Relaxed structures from a DFT study of a Ge vacancy near the interface of pseudomorphic Si0.5Ge0.5 on Si(001)

They can include metastable forms and reference structures, such as a clean host or a free molecule. Learned potentials proposed many of the starting structures, and made any amorphous part.

A periodic cell (Ge59Si180, charge +2), relaxed in r2SCAN:
239
Lattice="12.174 0 0 0 12.174 0 0 0 33.1968" pbc="T T T"
Ge 7.916 0.585 0.709
Si 11.602 1.808 0.694
Si 3.053 3.019 0.746
Si 6.68 4.26 0.695
Ge 10.353 5.461 0.685
Ge 1.847 6.665 0.733
Si 5.465 7.952 0.705
Ge 9.122 9.151 0.718
Ge 0.637 10.296 0.721
Si 4.278 11.559 0.739
Ge 0.033 0.011 2.131
Si 3.662 1.201 2.115
Ge 7.256 2.447 2.127
Ge 11.009 3.624 2.119
Si 2.433 4.818 2.131
Ge 6.074 6.105 2.08
Si 4.886 9.746 2.115
Si 8.48 10.95 2.146
Ge 9.787 7.308 2.151
Si 1.233 8.483 2.152
Si 1.885 0.598 3.52
Si 5.446 1.787 3.528
Ge 9.14 3.031 3.534
Si 0.648 4.258 3.535
Ge 4.246 5.468 3.546
Si 11.64 7.856 3.542
Ge 3.062 9.133 3.543
Si 6.678 10.343 3.522
Ge 10.323 11.546 3.518
Ge 7.906 6.727 3.551
Ge 1.268 2.426 4.929
Si 0.026 6.045 4.926
Si 3.648 7.296 4.949
Si 7.279 8.56 4.929
Ge 10.993 9.687 4.918
Si 2.463 10.997 4.933
Si 6.056 12.155 4.895
Ge 9.734 1.203 5.004
Ge 4.885 3.602 4.982
Ge 8.501 4.866 4.978
Si 7.827 0.591 6.298
Si 11.621 1.827 6.338
Ge 5.487 7.89 6.337
Ge 9.136 9.077 6.34
Ge 0.63 10.414 6.348
Si 4.264 11.588 6.308
Si 3.053 3.046 6.397
Si 6.728 4.195 6.392
Ge 10.387 5.456 6.379
Ge 1.839 6.654 6.357
Si 7.304 2.359 7.735
Si 10.978 3.575 7.736
Ge 4.87 9.78 7.737
Ge 8.569 11.008 7.72
Si 12.166 0.067 7.774
Ge 3.661 1.206 7.786
Si 2.446 4.832 7.781
Ge 6.087 6.014 7.783
Si 9.72 7.268 7.784
Ge 1.196 8.54 7.762
Ge 9.282 2.559 9.114
Si 7.97 6.549 9.146
Si 10.268 11.933 9.127
Si 1.783 0.645 9.178
Si 5.522 1.827 9.167
Ge 0.578 4.257 9.177
Si 4.241 5.414 9.174
Ge 11.486 8.039 9.201
Ge 3.044 9.165 9.198
Ge 6.76 10.337 9.167
Si 4.769 3.582 10.546
Ge 8.565 4.603 10.487
Si 10.866 10.007 10.523
Si 2.463 11.044 10.541
Ge 6.359 0.099 10.607
Si 1.021 2.37 10.605
Si 12.155 6.141 10.559
Ge 3.658 7.258 10.581
Ge 7.364 8.419 10.562
Ge 11.167 1.677 11.947
Si 2.919 3.001 11.946
Ge 6.646 4.162 11.946
Ge 10.342 5.455 11.935
Si 9.154 9.224 11.943
Ge 0.608 10.419 11.927
Ge 4.344 11.64 11.936
Si 8.307 0.741 12.022
Si 1.803 6.642 11.954
Si 5.511 7.87 11.956
Si 3.646 1.258 13.334
Si 2.407 4.838 13.342
Ge 9.689 7.344 13.328
Ge 1.204 8.501 13.307
Ge 4.91 9.729 13.315
Si 12.111 0 13.383
Si 7.362 2.406 13.387
Ge 10.921 3.626 13.412
Ge 6.067 6.057 13.384
Si 8.593 11.008 13.36
Ge 1.817 0.626 14.721
Si 0.63 4.246 14.745
Ge 5.479 1.823 14.764
Si 9.083 3.094 14.816
Si 4.212 5.44 14.76
Si 7.91 6.675 14.767
Ge 11.545 7.935 14.781
Ge 3.064 9.086 14.758
Ge 6.738 10.4 14.755
Si 10.371 11.525 14.798
Si 6.072 0.006 16.19
Ge 9.72 1.218 16.158
Ge 1.219 2.46 16.189
Si 4.864 3.675 16.16
Si 8.504 4.896 16.182
Ge 12.172 6.054 16.171
Si 3.652 7.249 16.16
Ge 7.317 8.505 16.172
Si 10.945 9.751 16.203
Ge 2.426 10.947 16.173
Si 6.681 4.278 17.535
Si 5.452 7.895 17.542
Si 7.884 0.602 17.562
Si 11.552 1.826 17.573
Si 3.084 3.052 17.562
Si 10.323 5.463 17.561
Si 1.849 6.686 17.555
Si 9.148 9.129 17.574
Si 0.587 10.339 17.569
Si 4.273 11.566 17.563
Si 12.165 -0.001 18.923
Si 3.656 1.218 18.92
Si 7.289 2.446 18.904
Si 10.941 3.648 18.928
Si 2.441 4.868 18.925
Si 6.077 6.088 18.918
Si 9.743 7.298 18.924
Si 1.215 8.512 18.914
Si 4.86 9.726 18.909
Si 8.508 10.955 18.921
Si 1.825 0.607 20.277
Si 5.48 1.828 20.283
Si 9.115 3.039 20.28
Si 0.607 4.257 20.276
Si 4.263 5.477 20.29
Si 7.91 6.693 20.277
Si 11.571 7.901 20.284
Si 3.039 9.126 20.279
Si 6.688 10.334 20.279
Si 10.339 11.563 20.282
Si 9.727 1.215 21.643
Si 1.212 2.433 21.64
Si 4.866 3.65 21.649
Si 8.514 4.868 21.642
Si 0.001 6.08 21.647
Si 3.648 7.305 21.646
Si 7.3 8.516 21.644
Si 10.952 9.735 21.638
Si 2.429 10.956 21.639
Si 6.083 12.169 21.637
Si 7.909 0.599 23.004
Si 11.56 1.823 23
Si 3.039 3.039 23.003
Si 6.695 4.256 23.008
Si 10.346 5.472 23.002
Si 1.826 6.691 23.007
Si 5.478 7.907 23.006
Si 9.131 9.123 23.003
Si 0.605 10.345 23.001
Si 4.259 11.561 23
Si 3.649 1.215 24.362
Si 7.303 2.429 24.365
Si 10.953 3.648 24.365
Si 2.433 4.866 24.367
Si 6.085 6.083 24.369
Si 9.738 7.299 24.365
Si 1.213 8.521 24.364
Si 4.868 9.738 24.363
Si 8.52 10.95 24.365
Si 12.168 12.172 24.363
Si 1.825 0.606 25.722
Si 5.479 1.819 25.723
Si 9.132 3.034 25.727
Si 0.608 4.258 25.726
Si 4.261 5.469 25.727
Si 7.915 6.687 25.727
Si 11.565 7.909 25.727
Si 3.043 9.126 25.722
Si 6.696 10.339 25.725
Si 10.347 11.559 25.727
Si 9.74 1.212 27.091
Si 1.218 2.434 27.085
Si 4.872 3.644 27.087
Si 8.522 4.861 27.088
Si 12.172 6.085 27.089
Si 3.649 7.3 27.082
Si 7.305 8.515 27.086
Si 10.955 9.736 27.089
Si 2.436 10.956 27.081
Si 6.087 12.169 27.084
Si 7.914 0.6 28.448
Si 11.573 1.82 28.449
Si 3.048 3.037 28.446
Si 6.7 4.247 28.45
Si 10.35 5.469 28.45
Si 1.829 6.692 28.447
Si 5.478 7.9 28.44
Si 9.13 9.124 28.45
Si 0.615 10.346 28.442
Si 4.264 11.559 28.442
Si 3.655 1.212 29.808
Si 7.303 2.422 29.816
Si 10.962 3.646 29.812
Si 2.442 4.868 29.806
Si 6.083 6.075 29.804
Si 9.733 7.297 29.81
Si 1.221 8.526 29.806
Si 4.872 9.73 29.794
Si 8.524 10.954 29.812
Si 0.016 12.172 29.811
Si 1.845 0.596 31.182
Si 5.473 1.819 31.179
Si 9.138 3.027 31.171
Si 0.626 4.246 31.167
Si 4.266 5.47 31.177
Si 7.903 6.686 31.168
Si 11.568 7.909 31.158
Si 3.055 9.126 31.163
Si 6.692 10.338 31.161
Si 10.364 11.563 31.162
Si 9.773 1.214 32.536
Si 1.243 2.43 32.544
Si 8.49 4.849 32.519
Si 0.014 6.084 32.502
Si 3.672 7.311 32.527
Si 7.28 8.514 32.527
Si 10.962 9.738 32.515
Si 2.478 10.948 32.543
Si 6.064 12.155 32.526
Si 4.853 3.644 32.55

A periodic cell (Ge59Si180, charge -4), relaxed in r2SCAN:
239
Lattice="12.174 0 0 0 12.174 0 0 0 33.1968" pbc="T T T"
Ge 7.872 0.599 0.727
Si 11.557 1.818 0.71
Si 6.641 4.262 0.705
Ge 10.317 5.462 0.707
Si 5.428 7.963 0.713
Ge 9.09 9.158 0.724
Si 3 3.022 0.781
Ge 1.794 6.657 0.766
Ge 0.596 10.29 0.752
Si 4.215 11.578 0.781
Ge 12.173 0.017 2.142
Ge 6.031 6.108 2.08
Si 4.852 9.753 2.129
Si 8.447 10.953 2.148
Si 3.576 1.213 2.184
Ge 7.214 2.454 2.153
Ge 10.955 3.617 2.15
Si 2.354 4.803 2.18
Ge 9.757 7.317 2.16
Si 1.172 8.463 2.194
Ge 4.19 5.471 3.535
Ge 7.863 6.732 3.538
Ge 3.017 9.138 3.549
Si 6.648 10.359 3.533
Ge 10.294 11.541 3.516
Si 1.771 0.649 3.616
Si 5.394 1.795 3.553
Ge 9.086 3.04 3.579
Si 0.562 4.244 3.61
Si 11.584 7.816 3.607
Si 3.588 7.285 4.946
Si 7.254 8.559 4.916
Ge 10.969 9.693 4.924
Si 2.438 11.007 4.933
Si 6.055 12.172 4.918
Ge 9.72 1.178 5.011
Ge 4.798 3.614 4.987
Ge 8.469 4.907 4.992
Si 12.055 5.978 5.033
Ge 1.049 2.436 5.117
Si 7.833 0.634 6.325
Ge 5.442 7.882 6.31
Ge 9.102 9.088 6.337
Si 4.253 11.604 6.293
Si 2.966 3.057 6.412
Si 6.667 4.197 6.352
Ge 1.773 6.612 6.354
Ge 0.629 10.415 6.351
Si 11.329 1.893 6.63
Ge 10.278 5.241 6.588
Si 7.606 2.526 7.691
Si 9.682 7.253 7.74
Ge 4.859 9.781 7.704
Ge 8.586 11.014 7.717
Si 0.028 0.046 7.789
Ge 3.76 1.258 7.761
Si 2.286 4.79 7.822
Ge 6.049 6.022 7.764
Ge 1.18 8.512 7.751
Si 10.025 3.253 8.354
Si 5.703 1.942 9.079
Si 4.173 5.412 9.138
Si 7.919 6.665 9.139
Ge 6.733 10.379 9.135
Si 1.876 0.659 9.156
Ge 0.312 4.122 9.151
Ge 11.502 7.87 9.182
Ge 3.037 9.151 9.172
Si 10.422 11.564 9.163
Ge 8.747 4.708 10.234
Ge 9.847 1.424 10.283
Ge 6.193 0.112 10.531
Si 4.919 3.647 10.496
Ge 7.338 8.498 10.545
Si 10.939 9.745 10.537
Si 2.444 11.021 10.514
Si 1.305 2.454 10.567
Si 0.06 6.047 10.555
Ge 3.684 7.261 10.566
Ge 6.84 4.233 11.8
Si 8.088 0.715 11.859
Ge 11.632 1.79 11.919
Si 3.127 3.056 11.919
Ge 10.361 5.505 11.891
Si 1.847 6.641 11.941
Si 5.524 7.891 11.943
Si 9.154 9.193 11.94
Ge 0.622 10.374 11.909
Ge 4.283 11.633 11.903
Si 3.7 1.27 13.32
Si 7.406 2.445 13.289
Ge 11.001 3.665 13.345
Si 2.491 4.852 13.326
Ge 6.146 6.055 13.323
Ge 9.72 7.344 13.335
Ge 1.259 8.493 13.309
Ge 4.931 9.749 13.299
Si 8.623 11.051 13.263
Si 0.019 12.164 13.357
Ge 1.872 0.625 14.703
Ge 5.552 1.85 14.712
Si 9.15 3.079 14.727
Si 0.676 4.279 14.71
Si 4.288 5.457 14.729
Ge 6.797 10.424 14.697
Si 10.395 11.566 14.722
Si 7.942 6.677 14.757
Ge 11.576 7.957 14.767
Ge 3.107 9.095 14.756
Si 6.129 0.023 16.149
Ge 9.759 1.233 16.12
Si 4.914 3.678 16.128
Si 8.554 4.871 16.128
Si 3.709 7.255 16.143
Ge 7.354 8.525 16.138
Ge 1.256 2.475 16.151
Ge 0.052 6.073 16.151
Si 10.975 9.793 16.156
Ge 2.48 10.963 16.17
Si 7.927 0.613 17.533
Si 11.59 1.841 17.541
Si 3.119 3.066 17.528
Si 6.731 4.279 17.503
Si 10.359 5.466 17.524
Si 1.893 6.704 17.537
Si 5.497 7.914 17.524
Si 9.187 9.15 17.54
Si 0.614 10.365 17.54
Si 4.33 11.585 17.537
Si 0.021 0.015 18.902
Si 3.694 1.232 18.894
Si 7.326 2.45 18.882
Si 10.973 3.657 18.902
Si 2.479 4.875 18.9
Si 6.121 6.093 18.886
Si 9.775 7.305 18.886
Si 1.244 8.53 18.887
Si 4.898 9.742 18.89
Si 8.545 10.964 18.899
Si 1.856 0.623 20.255
Si 5.509 1.842 20.264
Si 9.146 3.049 20.263
Si 0.637 4.269 20.254
Si 4.297 5.49 20.264
Si 7.943 6.705 20.254
Si 11.596 7.912 20.257
Si 3.065 9.146 20.255
Si 6.72 10.347 20.262
Si 10.368 11.577 20.265
Si 6.104 0.004 21.622
Si 9.749 1.223 21.631
Si 1.234 2.442 21.623
Si 4.89 3.661 21.632
Si 8.538 4.877 21.625
Si 0.021 6.088 21.626
Si 3.671 7.315 21.622
Si 7.323 8.522 21.628
Si 10.972 9.74 21.62
Si 2.451 10.967 21.623
Si 7.924 0.611 22.994
Si 11.578 1.834 22.989
Si 3.057 3.053 22.989
Si 6.712 4.269 22.996
Si 10.363 5.483 22.99
Si 1.843 6.704 22.989
Si 5.492 7.92 22.991
Si 9.146 9.134 22.991
Si 0.621 10.356 22.986
Si 4.275 11.574 22.988
Si 0.001 0.003 24.354
Si 3.656 1.222 24.353
Si 7.309 2.436 24.357
Si 10.961 3.655 24.357
Si 2.44 4.874 24.354
Si 6.091 6.091 24.359
Si 9.745 7.305 24.357
Si 1.221 8.526 24.352
Si 4.874 9.744 24.353
Si 8.525 10.956 24.358
Si 1.827 0.616 25.717
Si 5.479 1.829 25.721
Si 9.133 3.045 25.724
Si 0.611 4.27 25.721
Si 4.262 5.48 25.723
Si 7.916 6.698 25.725
Si 11.567 7.921 25.723
Si 3.045 9.136 25.717
Si 6.696 10.349 25.723
Si 10.348 11.57 25.723
Si 9.73 1.217 27.091
Si 1.21 2.44 27.084
Si 4.862 3.649 27.088
Si 8.512 4.866 27.09
Si 12.166 6.091 27.088
Si 3.642 7.305 27.082
Si 7.295 8.52 27.089
Si 10.946 9.742 27.09
Si 2.426 10.961 27.08
Si 6.077 12.172 27.086
Si 11.559 1.831 28.45
Si 5.464 7.907 28.449
Si 0.6 10.357 28.446
Si 4.247 11.566 28.45
Si 7.897 0.61 28.453
Si 3.033 3.044 28.453
Si 6.683 4.255 28.457
Si 10.337 5.479 28.452
Si 1.816 6.703 28.452
Si 9.114 9.136 28.456
Si 12.166 0.006 29.817
Si 3.627 1.212 29.82
Si 7.276 2.425 29.828
Si 10.94 3.65 29.819
Si 2.42 4.872 29.816
Si 6.058 6.077 29.818
Si 9.712 7.301 29.816
Si 1.199 8.531 29.813
Si 4.847 9.731 29.808
Si 8.496 10.96 29.824
Si 1.811 0.6 31.202
Si 5.438 1.825 31.196
Si 9.109 3.037 31.18
Si 0.598 4.254 31.179
Si 4.235 5.474 31.198
Si 7.878 6.693 31.18
Si 11.541 7.917 31.169
Si 3.025 9.13 31.183
Si 6.657 10.352 31.182
Si 10.334 11.576 31.172
Si 9.736 1.219 32.547
Si 8.458 4.851 32.534
Si 12.15 6.086 32.516
Si 7.248 8.518 32.535
Si 10.932 9.746 32.522
Si 1.205 2.433 32.561
Si 4.809 3.64 32.575
Si 3.63 7.309 32.553
Si 2.439 10.944 32.566
Si 6.013 12.162 32.556

A periodic cell (Ge59Si180, charge -3, net moment 1 μB), relaxed in r2SCAN:
239
Lattice="12.174 0 0 0 12.174 0 0 0 33.1968" pbc="T T T"
Ge 7.912 0.596 0.724
Si 11.593 1.818 0.706
Si 6.678 4.272 0.709
Ge 10.347 5.47 0.699
Ge 1.833 6.673 0.742
Si 5.471 7.962 0.715
Ge 9.122 9.162 0.73
Ge 0.631 10.309 0.733
Si 3.048 3.024 0.762
Si 4.273 11.569 0.754
Ge 0.027 0.02 2.144
Si 3.659 1.207 2.14
Ge 7.256 2.456 2.143
Ge 10.999 3.627 2.134
Si 2.418 4.824 2.14
Ge 6.084 6.12 2.097
Si 4.899 9.757 2.124
Ge 9.789 7.318 2.162
Si 1.229 8.494 2.161
Si 8.488 10.96 2.158
Si 1.871 0.614 3.542
Si 5.449 1.792 3.55
Ge 4.231 5.482 3.534
Ge 3.064 9.146 3.54
Si 6.688 10.361 3.539
Ge 10.322 11.557 3.545
Ge 9.131 3.043 3.56
Si 0.634 4.262 3.551
Ge 7.91 6.75 3.576
Si 11.636 7.872 3.557
Si 0.015 6.054 4.933
Si 3.653 7.309 4.946
Ge 10.995 9.695 4.941
Si 2.475 11.002 4.931
Si 6.093 12.169 4.926
Ge 9.729 1.212 5.031
Ge 1.23 2.429 4.966
Ge 4.867 3.624 4.972
Ge 8.503 4.884 4.996
Si 7.311 8.591 4.957
Ge 5.487 7.915 6.333
Si 4.277 11.6 6.302
Si 7.847 0.621 6.366
Si 11.591 1.825 6.401
Si 3.044 3.05 6.394
Si 6.691 4.221 6.376
Ge 10.391 5.448 6.407
Ge 1.841 6.655 6.351
Ge 9.14 9.151 6.409
Ge 0.652 10.419 6.354
Si 7.308 2.443 7.737
Ge 4.896 9.803 7.742
Si 0.003 0.031 7.798
Ge 3.679 1.214 7.777
Si 10.89 3.558 7.801
Si 2.431 4.828 7.783
Ge 6.085 6.045 7.78
Si 9.722 7.283 7.785
Ge 1.206 8.531 7.766
Ge 8.668 11.098 7.844
Si 5.526 1.859 9.149
Si 1.818 0.631 9.158
Ge 9.181 2.579 9.24
Ge 0.568 4.202 9.173
Si 4.232 5.422 9.165
Si 7.945 6.621 9.156
Ge 11.508 7.967 9.215
Ge 3.056 9.167 9.195
Ge 6.771 10.404 9.182
Si 10.422 11.951 9.33
Si 4.788 3.602 10.546
Ge 8.534 4.688 10.451
Si 10.914 9.912 10.517
Si 2.449 11.027 10.545
Ge 6.313 0.138 10.626
Si 1.076 2.333 10.603
Si 12.171 6.078 10.559
Ge 3.663 7.257 10.584
Ge 7.353 8.479 10.563
Ge 11.166 1.479 11.736
Si 8.281 0.826 11.939
Si 2.95 2.996 11.929
Ge 6.657 4.188 11.944
Ge 10.334 5.421 11.925
Si 9.161 9.229 11.943
Ge 0.614 10.368 11.94
Ge 4.318 11.642 11.922
Si 1.807 6.614 11.95
Si 5.509 7.882 11.957
Si 3.639 1.25 13.338
Ge 10.922 3.485 13.282
Si 2.406 4.812 13.339
Ge 9.692 7.329 13.316
Ge 1.223 8.468 13.316
Ge 4.908 9.739 13.315
Si 8.585 11.069 13.297
Si 7.324 2.393 13.381
Ge 6.057 6.06 13.385
Si 12.131 12.159 13.36
Ge 1.81 0.604 14.71
Si 0.578 4.202 14.681
Ge 6.767 10.406 14.721
Ge 5.464 1.83 14.767
Si 9.092 3.069 14.76
Si 4.2 5.434 14.761
Si 7.909 6.664 14.76
Ge 11.536 7.924 14.773
Ge 3.072 9.071 14.76
Si 10.367 11.522 14.754
Ge 9.721 1.207 16.13
Si 8.517 4.866 16.148
Ge 12.169 6.02 16.134
Ge 1.214 2.452 16.164
Si 4.853 3.667 16.164
Si 3.653 7.237 16.165
Ge 7.317 8.503 16.153
Si 10.94 9.755 16.179
Ge 2.434 10.939 16.171
Si 6.076 12.171 16.174
Si 7.888 0.594 17.543
Si 6.69 4.264 17.516
Si 10.321 5.449 17.541
Si 1.832 6.67 17.537
Si 5.458 7.885 17.534
Si 11.549 1.817 17.552
Si 3.065 3.05 17.553
Si 9.149 9.123 17.557
Si 0.58 10.335 17.552
Si 4.281 11.554 17.553
Si 3.658 1.21 18.904
Si 7.295 2.433 18.89
Si 10.941 3.637 18.913
Si 2.436 4.861 18.919
Si 6.087 6.074 18.903
Si 9.745 7.287 18.905
Si 1.209 8.501 18.895
Si 4.865 9.716 18.902
Si 8.513 10.947 18.907
Si 12.165 12.168 18.91
Si 1.825 0.601 20.264
Si 5.479 1.823 20.268
Si 9.116 3.032 20.271
Si 0.601 4.251 20.269
Si 4.264 5.47 20.275
Si 7.914 6.685 20.266
Si 11.567 7.894 20.271
Si 3.035 9.118 20.262
Si 6.691 10.327 20.269
Si 10.339 11.559 20.272
Si 9.73 1.208 21.636
Si 1.214 2.425 21.631
Si 4.869 3.644 21.638
Si 8.518 4.861 21.634
Si -0.001 6.074 21.639
Si 3.651 7.298 21.633
Si 7.306 8.508 21.636
Si 10.954 9.727 21.628
Si 2.431 10.947 21.628
Si 6.085 12.163 21.626
Si 7.908 0.596 22.997
Si 11.561 1.818 22.995
Si 3.04 3.036 22.995
Si 6.695 4.253 23
Si 10.345 5.468 22.998
Si 1.827 6.687 22.998
Si 5.477 7.904 22.997
Si 9.132 9.119 22.997
Si 0.605 10.341 22.993
Si 4.259 11.557 22.99
Si 3.651 1.209 24.355
Si 7.304 2.425 24.36
Si 10.956 3.644 24.362
Si 2.435 4.861 24.36
Si 6.086 6.079 24.363
Si 9.74 7.295 24.363
Si 1.216 8.515 24.358
Si 4.87 9.733 24.356
Si 8.521 10.946 24.361
Si 12.171 12.167 24.358
Si 1.825 0.605 25.72
Si 5.477 1.818 25.721
Si 9.131 3.033 25.725
Si 0.608 4.257 25.724
Si 4.26 5.469 25.724
Si 7.914 6.687 25.727
Si 11.566 7.908 25.726
Si 3.043 9.126 25.719
Si 6.694 10.339 25.723
Si 10.346 11.559 25.725
Si 9.741 1.21 27.091
Si 1.22 2.432 27.086
Si 4.872 3.643 27.087
Si 8.522 4.859 27.089
Si 0.001 6.083 27.09
Si 3.65 7.298 27.083
Si 7.304 8.514 27.087
Si 10.956 9.735 27.09
Si 2.437 10.954 27.082
Si 6.087 12.167 27.084
Si 5.476 7.902 28.445
Si 0.614 10.349 28.447
Si 4.261 11.562 28.448
Si 7.91 0.603 28.45
Si 11.57 1.823 28.451
Si 3.046 3.04 28.451
Si 6.697 4.25 28.454
Si 10.349 5.471 28.452
Si 1.828 6.696 28.452
Si 9.128 9.127 28.452
Si 0.015 0.001 29.816
Si 3.654 1.214 29.815
Si 7.301 2.423 29.822
Si 10.962 3.646 29.818
Si 2.442 4.87 29.815
Si 6.082 6.077 29.813
Si 9.733 7.297 29.813
Si 1.222 8.528 29.812
Si 4.871 9.731 29.802
Si 8.522 10.956 29.817
Si 1.84 0.603 31.192
Si 5.47 1.826 31.19
Si 9.133 3.034 31.178
Si 0.622 4.252 31.177
Si 4.262 5.476 31.19
Si 7.903 6.692 31.177
Si 11.563 7.915 31.164
Si 3.053 9.132 31.176
Si 6.688 10.345 31.171
Si 10.359 11.57 31.169
Si 9.77 1.218 32.543
Si 8.489 4.853 32.529
Si 0.007 6.089 32.509
Si 3.672 7.316 32.544
Si 7.284 8.52 32.533
Si 10.961 9.743 32.52
Si 6.062 12.161 32.538
Si 1.24 2.433 32.557
Si 4.852 3.648 32.565
Si 2.477 10.954 32.553
